Relaxed point defects in Bi3SeS3 (P21/m)

Each is one defect in a periodic cell, named by the atoms that it adds and removes. Nearby atoms may have rearranged, and its site needn't be the most stable one. Unless it was free, the lattice is the bulk crystal's, which may come from another functional.

One Bi vacancy (Bi23S24Se8), relaxed in r2SCAN+rVV10:
55
Lattice="0.0733 -7.7851 11.3504 8.9945 -15.5702 11.4423 -0.0733 23.3553 -11.3504" pbc="T T T"
S 1.044 16.543 -6.966
S 3.684 14.631 -4.143
Bi 3.241 6.898 -1.584
Bi 3.241 10.619 -1.584
S 1.348 4.863 -1.478
S 1.348 12.654 -1.478
S 0.995 8.758 -1.39
Se 5.749 8.758 -1.342
Se 3.528 2.947 1.506
Se 3.13 6.872 1.528
Se 3.13 10.645 1.528
Bi 0.989 0.973 1.608
S 7.829 6.958 1.579
Bi 1.072 4.76 1.655
Bi 5.772 4.773 1.726
Bi 5.724 8.758 1.728
Bi 1.072 12.757 1.655
Bi 0.908 8.758 1.754
S 1.278 0.973 4.24
S 5.294 -2.999 4.319
S 1.2 -2.864 4.28
S 5.329 0.973 4.269
S 1.2 4.81 4.28
S 5.294 4.945 4.319
Bi 3.252 -0.914 4.389
Bi 3.252 2.861 4.389
Bi 3.061 -4.858 4.506
Bi 3.061 6.804 4.506
Bi 5.794 0.973 6.857
Bi 5.922 -2.936 7.008
Bi 5.922 4.883 7.008
Bi 5.937 -6.812 7.083
S 7.821 -1.004 7.134
S 7.821 2.95 7.134
S 3.757 -4.899 7.207
S 7.846 -4.834 7.194
S 3.738 -0.959 7.172
S 3.738 2.906 7.172
Bi 7.996 -12.601 9.752
Bi 3.34 -8.668 9.812
S 1.083 -6.812 9.837
Bi 3.34 -4.956 9.812
Bi 7.996 -1.023 9.752
Bi 8.012 -8.85 9.873
Bi 8.012 -4.774 9.873
Se 5.549 -10.718 9.995
Se 5.866 -6.812 10.017
Se 5.549 -2.906 9.995
S 7.902 -12.797 12.929
S 7.962 -8.995 12.891
Se 3.601 -8.785 12.857
S 7.962 -4.629 12.891
Bi 5.845 -10.612 13.076
S 5.26 -14.597 15.669
S 7.919 -16.575 18.545
